Relaxed structures: amorphous Ga28Ge22Se35Te15

A learned potential made each cell by melting and quenching, and DFT then relaxed it at 0 K.

A cell of the glass, with its volume free (Ga28Ge22Se35Te15), relaxed in r2SCAN+rVV10:
100
Lattice="13.9591 0 0 0 13.9591 0 0 0 13.9591" pbc="T T T"
Te 13.49 12.405 0.361
Ge 5.551 0.905 0.479
Se 7.299 11.558 0.534
Se 3.558 11.961 0.7
Se 3.453 2.101 1.093
Ga 3.967 4.576 1.222
Se 5.031 8.125 1.399
Ga 5.382 10.52 1.538
Ga 9.428 9.068 1.624
Ga 7.021 6.602 1.704
Se 10.088 0.109 1.755
Se 11.276 10.577 1.887
Ga 1.456 11.776 1.952
Se 1.904 5.294 2.15
Te 12.492 6.489 2.168
Ga 7.994 13.012 2.345
Se 13.095 2.491 2.542
Se 9.317 3.845 2.481
Se 5.935 4.662 2.523
Ga 12.654 9.008 2.95
Ga 10.805 2.128 3.087
Se 1.039 9.689 3.145
Te 6.031 0.587 3.199
Se 8.574 7.51 3.394
Ga 10.327 5.722 3.464
Se 4.843 10.417 3.935
Se 8.624 11.247 3.898
Se 2 13.194 4.039
Se 12.486 12.795 4.139
Ge 2.031 4.446 4.395
Ga 4.348 12.753 4.383
Ge 0.04 2.76 4.697
Ga 0.479 11.333 5.034
Ga 10.772 11.333 5.12
Se 11.65 9.082 5.24
Ga 6.755 10.928 5.372
Ge 4.332 4.205 5.513
Se 0.691 6.376 5.457
Te 10.337 1.322 5.575
Ge 12.97 0.672 5.759
Se 4.316 6.795 5.816
Se 10.955 5.618 5.874
Te 7.406 4.462 5.953
Ga 13.09 4.546 6.096
Se 5.737 12.826 6.474
Se 7.556 9.019 6.553
Ge 13.56 9.715 6.714
Ga 9.723 3.654 6.777
Ga 2.313 7.061 7.125
Se 3.087 0.999 7.437
Se 10.109 11.96 7.374
Ga 5.786 7.563 7.706
Ge 3.766 3.265 7.861
Te 13.701 13.685 8.039
Te 2.139 9.514 8.116
Ga 12.397 11.342 8.171
Ge 7.012 5.568 8.338
Ga 8.55 10.322 8.347
Se 13.311 3.751 8.438
Ge 9.35 6.433 8.595
Ge 5.197 11.87 8.766
Se 12.575 7.51 8.878
Ge 4.64 9.427 8.98
Ge 9.95 2.75 9.114
Te 7.377 1.913 9.198
Ge 1.742 3.848 9.302
Se 2.384 6.209 9.424
Ga 3.585 13.708 9.462
Ge 5.615 3.936 9.636
Se 7.388 11.983 9.648
Ge 11.165 0.524 9.865
Se 8.959 8.547 9.961
Ga 12.433 5.415 10.069
Ge 0.776 8.073 10.349
Ga 11.325 8.854 10.513
Se 12.165 11.042 10.54
Te 9.939 4.878 10.779
Te 1.701 12.242 10.766
Te 4.281 1.463 11.335
Ge 12.879 1.534 11.474
Ga 7.454 0.689 11.6
Ge 0.808 3.235 11.581
Te 5.213 9.433 11.638
Se 9.687 13.618 11.839
Ga 6.659 4.897 11.905
Te 13.886 5.632 12.282
Ge 5.585 13.183 12.417
Ga 3.013 10.748 12.545
Ge 0.621 13.95 12.589
Se 4.096 5.254 12.834
Se 11.448 8.356 12.897
Ga 2.247 1.782 12.977
Ga 3.947 7.62 13.194
Ge 8.881 8.901 13.172
Se 11.799 2.604 13.373
Te 1.615 8.726 13.395
Ga 9.866 1.277 13.591
Te 7.478 2.66 13.59
Ge 11.255 5.922 13.611
Se 8.177 6.492 13.561

A cell of the glass, with its volume free (Ga28Ge22Se35Te15), relaxed in r2SCAN+rVV10:
100
Lattice="14.038 0 0 0 14.038 0 0 0 14.038" pbc="T T T"
Se 9.367 7.944 0.013
Se 7.1 10.382 0.027
Se 3.225 0.049 0.415
Ga 0.241 11.095 0.433
Ga 7.065 7.993 0.504
Te 10.657 13.35 0.731
Ge 4.819 11.083 0.901
Te 11.26 4.313 1.013
Se 2.386 4.233 1.169
Ga 7.147 1.126 1.319
Se 2.117 9.908 1.263
Se 6.69 3.719 1.593
Ga 4.637 5.073 1.621
Ge 11.927 8.269 1.642
Ge 5.237 13.547 1.622
Ga 2.341 1.798 1.685
Se 13.864 1.73 1.819
Te 0.04 6.689 2.471
Se 13.34 12.027 2.531
Se 6.667 7.844 2.915
Ge 5.336 9.999 3.236
Te 9.249 10.784 3.205
Ge 1.21 8.94 3.269
Ga 10.019 13.321 3.31
Ge 12.954 9.852 3.483
Se 8.241 0.938 3.608
Ge 4.647 6.533 3.611
Ga 13.613 0.141 3.673
Ge 3.165 1.611 4.047
Se 4.39 13.511 4.001
Se 10.389 7.375 4.252
Ge 3.478 8.63 4.27
Te 11.993 3.894 4.716
Ga 12.61 6.433 4.68
Ga 10.965 9.707 4.913
Ga 7.128 10.512 4.86
Se 11.614 0.023 5.062
Se 1.917 4.977 5.109
Ga 6.602 13.938 5.061
Se 7.725 4.646 5.158
Se 1.152 1.005 5.338
Ge 5.365 5.254 5.647
Ge 4.279 3.028 5.8
Ga 0.285 3.397 5.924
Ga 9.033 6.533 6.121
Se 7.572 8.474 6.323
Se 0.305 11.239 6.457
Se 7.26 12.194 6.495
Se 6.062 1.554 6.71
Te 3.214 8.581 6.843
Se 13.413 7.189 6.87
Ga 12.337 12.428 6.941
Ga 7.901 3.156 7.121
Ga 11.255 3.907 7.313
Ge 1.73 6.271 7.338
Te 10.644 10.379 7.407
Se 9.87 1.988 7.491
Ga 13.182 9.511 7.638
Se 3 2.93 7.788
Se 10.168 5.936 8.067
Ge 5.466 5.972 8.095
Te 2.999 12.924 8.075
Se 13.519 3.548 8.186
Ge 6.111 8.483 8.31
Ge 0.839 0.898 8.458
Ge 4.91 10.971 8.746
Ga 4.023 1.032 9.099
Se 6.907 4.219 9.057
Te 12.353 13.772 9.183
Ge 8.287 13.065 9.513
Ge 3.814 5.814 9.889
Ge 2.036 7.575 9.944
Ga 5.99 2.038 10.112
Se 13.753 9.779 10.054
Se 8.165 1.255 10.632
Te 7.791 8.074 10.597
Se 6.103 12.168 10.636
Te 1.935 1.56 10.869
Te 3.684 9.605 10.869
Ga 5.24 7.417 11.105
Ge 12.352 11.74 11.123
Ga 3.142 3.878 11.216
Te 11.928 6.069 11.319
Se 9.575 11.774 11.283
Ga 7.573 10.495 11.618
Ga 13.308 8.207 11.924
Se 8.685 4.373 12.036
Se 12.146 2.091 12.119
Se 5.056 2.738 12.347
Te 1.626 7.295 12.73
Te 0.515 12.962 12.714
Ge 1.467 4.641 12.92
Ga 13.019 4.223 13.024
Ga 6.641 4.276 13.27
Ga 10.086 5.873 13.291
Ge 8.56 0.46 13.358
Ga 9.924 2.511 13.373
Se 5.392 6.447 13.587
Se 12.414 9.714 13.622
Ga 12.846 0.545 13.902

A cell of the glass, with its volume free (Ga28Ge22Se35Te15), relaxed in r2SCAN+rVV10:
100
Lattice="13.8988 0 0 0 13.8988 0 0 0 13.8988" pbc="T T T"
Se 0.726 6.374 0.142
Se 9.645 9.381 0.191
Ge 3.508 8.111 0.404
Ge 12 8.407 0.406
Te 7.953 1.521 0.481
Ga 6.317 10.406 0.536
Ge 7.952 4.163 0.734
Se 3.946 10.721 0.954
Ge 11.217 13.336 1.111
Se 0.633 2.945 1.42
Ga 2.085 1.009 1.68
Ge 10.205 4.591 1.703
Ge 12.745 11.418 1.75
Ga 4.196 4.039 2.148
Ga 11.105 6.829 2.141
Ga 0.606 5.365 2.29
Ga 6.694 7.154 2.44
Ge 9.376 0.49 2.549
Ga 9.291 9.713 2.548
Se 0.9 12.975 2.492
Se 7.32 11.184 2.618
Se 6.544 4.713 2.701
Te 4.335 1.521 2.98
Te 1.262 8.994 3.219
Ge 10.324 2.707 3.332
Se 8.868 7.559 3.497
Se 2.711 5.49 3.554
Se 4.839 8.08 3.631
Se 12.809 6.123 3.792
Te 11.048 11.009 3.959
Ga 1.967 11.341 3.969
Te 12.574 1.731 4.231
Ga 5.827 10.104 4.239
Se 4.215 11.915 4.639
Ga 13.228 9.714 4.745
Te 7.855 0.259 5.205
Ge 1.695 4.017 5.257
Ga 3.311 2.197 5.353
Te 9.328 3.896 5.627
Se 0.148 11.927 5.605
Ga 13.213 3.722 5.924
Ge 10.744 7.862 6.167
Se 6.956 10.615 6.382
Te 5.443 3.348 6.451
Se 2.343 0.417 6.577
Ge 11.457 5.373 6.612
Se 6.585 6.657 6.74
Ga 11.809 0.996 6.782
Se 13.084 8.617 6.91
Ge 9.388 1.544 6.95
Ga 4.643 11.314 7.027
Ge 6.254 0.933 7.13
Te 2.143 5.317 7.537
Se 11.416 12.511 7.699
Ga 4.488 6.659 7.825
Ga 7.323 8.655 7.767
Te 3.291 9.119 7.804
Ge 13.432 10.977 7.798
Ge 4.24 13.623 7.807
Se 13.415 2.315 7.912
Se 9.668 8.476 8.38
Ga 3.771 3.499 8.636
Ga 7.78 1.184 9.082
Se 11.243 5.037 9.092
Se 8.041 12.473 9.091
Ge 1.597 11.469 9.179
Ge 9.076 6.163 9.355
Ge 3.865 1.262 9.69
Ge 7.089 4.129 9.849
Ga 10.319 13.011 9.876
Te 4.789 5.453 10.219
Se 6.643 8.998 10.209
Se 0.38 13.46 10.152
Se 10.078 1.511 10.322
Ga 4.219 9.36 10.285
Ge 13.208 6.241 10.442
Se 12.779 8.666 10.427
Ga 6.771 11.402 10.82
Ga 0.98 9.719 10.914
Se 4.26 11.73 10.9
Te 6.04 1.676 11.122
Ga 1.983 1.1 11.237
Te 0.843 3.396 11.17
Se 11.111 11.387 11.426
Se 2.784 8.105 11.717
Se 9.336 6.628 11.8
Ge 8.099 4.529 12.123
Ga 13.164 12.625 12.116
Ga 9.639 2.601 12.466
Ge 11.765 6.436 12.566
Se 7.377 12.1 13.021
Se 0.744 10.928 13.102
Ga 2.96 11.952 13.056
Se 3.111 0.446 13.361
Se 12.573 0.596 13.37
Ga 1.693 4.21 13.448
Te 11.706 3.859 13.568
Ga 9.888 11.794 13.56
Se 4.064 4.41 13.736
Te 6.324 7.859 13.79

A cell of the glass, with its volume free (Ga28Ge22Se35Te15), relaxed in r2SCAN+rVV10:
100
Lattice="13.9521 0 0 0 13.9521 0 0 0 13.9521" pbc="T T T"
Se 5.335 5 0.02
Ga 2.146 7.658 0.006
Se 12.763 3.074 0.134
Ga 7.694 5.502 0.182
Se 4.551 8.012 0.153
Ga 2.626 0.417 0.256
Ge 4.295 10.536 0.321
Se 8.985 3.476 0.644
Ge 11.14 4.921 0.833
Se 1.733 9.874 0.933
Se 0.506 13.471 0.915
Se 11.305 8.584 1.077
Ga 13.135 1.385 1.819
Se 4.364 13.671 1.878
Te 1.362 6.204 2.034
Ge 11.647 11.135 2.103
Ge 5.587 1.801 2.201
Ga 2.392 3.789 2.159
Te 7.664 7.005 2.539
Se 9.047 11.028 2.704
Se 11.408 0.145 2.916
Ge 7.889 0.924 2.881
Ge 2.96 8.584 2.92
Ga 9.702 8.634 2.874
Se 0.253 3.043 3.18
Ge 13.276 8.246 3.396
Se 11.134 4.622 3.573
Se 4.564 10.718 3.575
Te 4.269 3.357 3.839
Ga 8.927 5.401 4.138
Ga 4.349 13.043 4.278
Te 7.786 3.126 4.422
Ge 12.58 6.225 4.715
Se 0.784 12.475 4.727
Ga 8.518 11.732 4.972
Ga 12.412 13.548 5.016
Se 4.848 7.177 5.192
Te 1.331 8.432 5.229
Te 11.056 8.471 5.17
Te 6.779 13.723 5.198
Ga 0.963 2.233 5.292
Ge 2.44 0.294 5.409
Ga 5.203 9.497 5.519
Se 7.585 9.735 6.087
Se 12.909 1.487 6.398
Se 1.555 4.319 6.359
Ga 1.369 10.734 6.386
Te 10.616 12.26 6.447
Se 8.715 6.041 6.535
Ga 6.282 6.341 6.855
Ga 8.166 3.642 6.99
Ge 13.254 5.376 7.043
Se 3.803 10.75 7.175
Se 5.685 3.999 7.284
Ga 12.033 3.371 7.998
Te 2.668 0.59 8.075
Ga 0.183 7.607 8.138
Se 13.725 11.141 8.107
Ge 9.08 13.87 8.163
Ge 9.75 2.356 8.286
Se 2.676 6.75 8.409
Ga 1.916 3.171 8.566
Ga 7.725 9.58 8.56
Ga 3.704 8.86 8.699
Se 6.023 7.832 8.86
Ge 13.812 13.938 8.948
Se 9.929 8.864 9.053
Ga 5.778 3.749 9.674
Te 6.681 11.595 9.909
Ga 3.468 12.255 9.942
Se 6.538 1.422 9.963
Te 13.741 2.889 10.057
Te 10.803 13.37 10.161
Ga 0.482 10.525 10.322
Se 7.725 4.923 10.418
Ge 8.693 2.665 10.529
Se 3.541 3.775 10.482
Ge 13.555 7.157 10.648
Ga 3.348 6.237 10.723
Se 2.753 9.685 10.751
Se 0.673 12.809 11.181
Te 11.287 5.81 11.346
Ge 9.81 7.972 11.279
Ge 9.016 11.837 11.536
Ge 5.337 7.557 11.657
Se 13.122 9.243 11.795
Ge 5.523 10.088 11.94
Ge 11.846 1.665 12.136
Se 1.416 6.17 12.209
Ga 5.807 0.955 12.259
Ge 7.707 7.148 12.324
Se 3.802 13.558 12.257
Ga 9.48 1.781 12.751
Ga 12.932 13.51 12.833
Ga 10.228 9.668 13.036
Te 7.865 13.664 13.35
Se 11.157 11.904 13.7
Te 7.561 9.568 13.777
Ge 5.162 2.68 13.899
Se 2.666 2.805 13.87

A cell of the glass, with its volume free (Ga28Ge22Se35Te15), relaxed in r2SCAN+rVV10:
100
Lattice="14.0168 0 0 0 14.0168 0 0 0 14.0168" pbc="T T T"
Te 5.563 1.653 0.276
Se 0.962 2.498 0.272
Se 7.141 9.073 0.645
Ge 3.45 5.596 0.766
Ga 5.319 10.561 1.029
Ga 9.891 2.411 1.149
Ga 3.034 1.523 1.179
Se 8.33 4.26 1.243
Se 2.314 13.224 1.24
Se 10.23 10.78 1.753
Ga 12.107 5.59 1.875
Ga 11.512 12.818 1.875
Se 12.018 3.148 2.101
Ga 8.125 12.199 2.236
Se 0.382 6.18 2.307
Te 9.683 0.432 2.928
Ga 4.407 5.688 3.137
Se 6.667 6.656 3.279
Se 10.583 6.896 3.258
Ge 2.763 2.709 3.393
Ga 8.737 5.283 3.38
Se 5.262 13.851 3.525
Te 4.677 10.072 3.577
Ga 2.977 13.092 3.583
Se 5.038 3.42 3.967
Ga 1.205 4.618 4.031
Te 0.972 9.324 4.01
Te 13.066 13.004 4.141
Ge 6.646 11.899 4.285
Ga 11.263 3.242 4.439
Ga 6.529 8.561 4.695
Se 8.707 9.455 4.805
Ge 1.368 11.735 4.814
Se 8.966 3.587 4.961
Ge 11.221 11.128 5.048
Se 2.338 1.074 5.149
Te 2.936 6.359 5.293
Ga 11.966 6.831 5.336
Ge 13.153 4.589 5.353
Ge 12.881 9.121 5.523
Ge 4.78 0.81 6.029
Ga 4.465 4.418 6.203
Ge 11.703 1.658 6.449
Se 5.806 8.997 7.037
Se 6.675 5.06 7.129
Se 10.213 6.497 7.101
Ga 8.153 9.835 7.118
Se 4.25 12.592 7.213
Ga 1.827 11.994 7.256
Se 11.5 11.921 7.458
Te 13.354 3.413 7.671
Se 7.69 12.152 7.814
Ge 13.649 9.032 7.903
Te 9.58 1.711 7.979
Te 3.626 2.83 8.103
Te 2.212 9.479 8.064
Ga 6.324 7.109 8.408
Ge 9.781 8.554 8.455
Ga 9.759 13.232 8.499
Ga 11.847 5.473 8.589
Se 13.945 6.73 8.668
Se 0.439 13.208 8.743
Ga 11.768 10.042 9.034
Ga 5.541 4.233 9.186
Ga 5.674 12.404 9.273
Te 4.308 6.516 9.932
Se 8.159 7.499 9.962
Se 10.881 4.509 10.536
Se 12.953 1.51 10.647
Ga 2.529 10.319 10.614
Se 6.239 0.208 10.718
Se 7.237 3.542 10.759
Te 5.152 10.35 10.824
Ge 1.378 12.52 10.809
Se 9.976 12.99 10.935
Te 1.965 4.35 11.081
Ga 0.192 6.453 11.195
Ge 11.454 11.109 11.173
Se 2.634 0.384 11.545
Ga 8.765 5.452 11.456
Ga 0.912 2.024 11.851
Ge 1.46 8.533 12.022
Ga 11.328 0.712 12.14
Ge 5.012 3.262 12.085
Se 9.993 9.468 12.067
Ge 12.637 4.868 12.339
Ge 5.653 7.462 12.261
Ge 13.47 11.866 12.372
Se 9.639 2.161 12.855
Ge 5.692 13.352 12.9
Ge 3.743 11.809 13.496
Se 5.552 5.219 13.577
Ga 8.755 10.545 13.727
Ge 1.185 4.925 13.771
Se 11.417 6.503 13.781
Te 3.422 8.129 13.848
Te 13.975 9.777 13.811
Se 8.01 12.862 13.785
Ge 8.892 6.345 13.86
Se 12.717 13.664 13.911

A cell of the glass, with its volume free (Ga28Ge22Se35Te15), relaxed in r2SCAN+rVV10:
100
Lattice="13.9814 0 0 0 13.9814 0 0 0 13.9814" pbc="T T T"
Te 0.022 6.728 0.216
Se 7.119 1.107 0.746
Ge 12.692 1.181 0.676
Ge 3.898 5.437 0.918
Se 10.504 13.861 0.858
Ge 1.729 8.627 1.014
Te 5.883 9.002 0.997
Ga 1.602 4.75 1.068
Te 10.273 9.244 1.09
Ge 9.431 2.178 1.161
Ga 11.402 6.837 1.276
Te 3.356 0.985 1.932
Se 7.703 4.89 1.901
Ge 3.906 7.663 1.923
Ge 1.36 12.526 2.099
Te 13.939 10.175 2.181
Ga 5.37 4.329 2.517
Ga 5.738 1.954 2.672
Se 8.098 11.733 2.879
Te 13.422 0.586 3.235
Se 0.685 4.387 3.207
Ga 1.532 2.238 3.42
Se 11.136 6.013 3.469
Ga 9.303 9.675 3.52
Ga 9.915 13.299 3.548
Se 9.334 1.742 3.584
Ga 8.778 5.994 3.761
Se 7.508 8.072 4.059
Se 4.641 10.757 4.129
Ge 11.643 2.664 4.25
Ge 2.772 12.247 4.242
Ge 3.801 7.532 4.453
Se 1.387 7.679 4.506
Se 4.341 5.072 4.643
Ga 6.605 12.039 4.798
Te 6.187 0.684 5.028
Ge 11.653 12.61 5.091
Se 8.223 4.399 5.557
Se 10.538 9.271 5.567
Ga 3.705 0.061 5.67
Se 2.071 1.816 5.811
Se 0.956 11.519 5.906
Ge 11.298 0.904 6.081
Ge 5.157 8.874 6.271
Ga 5.983 4.805 6.427
Ga 1.157 9.084 6.38
Ge 8.315 8.574 6.538
Ga 9.937 11.626 6.474
Te 11.888 4.601 6.831
Se 7.528 11.21 6.886
Se 1.93 5.468 7.299
Ge 9.431 5.845 7.432
Se 9.27 0.966 7.453
Ga 2.891 3.208 7.689
Se 13.174 8.378 7.699
Te 13.273 1.009 7.844
Se 5.229 3.081 7.944
Se 4.094 13.039 7.896
Te 5.939 6.793 8.137
Te 3.107 9.179 8.115
Ga 2.065 11.823 8.058
Ga 13.632 6.034 8.176
Ga 3.463 6.523 8.867
Se 10.776 11.628 8.905
Ga 12.008 3.031 9.017
Ge 9.671 2.408 9.336
Se 8.553 4.494 9.31
Ga 11.665 9.471 9.43
Ga 12.746 12.946 9.391
Se 9.85 7.959 9.458
Se 1.982 2.164 9.684
Ge 4.492 0.78 9.922
Se 0.718 11.702 9.96
Se 7.053 13.801 10.004
Te 13.124 4.979 10.524
Te 5.77 9.846 10.583
Ga 1.532 4.03 11.088
Se 2.822 6.129 11.182
Ge 8.529 1.267 11.264
Ga 6.914 11.942 11.547
Se 12.274 0.054 11.55
Te 12.507 8.994 11.877
Se 6.763 6.505 12.02
Ge 9.823 8.18 11.972
Ge 3.426 13.407 11.99
Se 4.988 2.982 12.067
Se 9.05 11.404 12.445
Ga 9.959 13.571 12.393
Ga 4.765 5.436 12.642
Se 2.254 9.715 12.835
Ge 7.276 2.736 12.885
Ga 4.721 10.062 12.934
Te 10.545 5.565 13.079
Ga 3.245 1.551 13.266
Se 1.216 2.973 13.266
Se 5.263 12.471 13.369
Ga 8.002 5.096 13.452
Ge 1.834 12.157 13.518
Ge 13.382 12.964 13.512
Ga 12.335 10.753 13.957
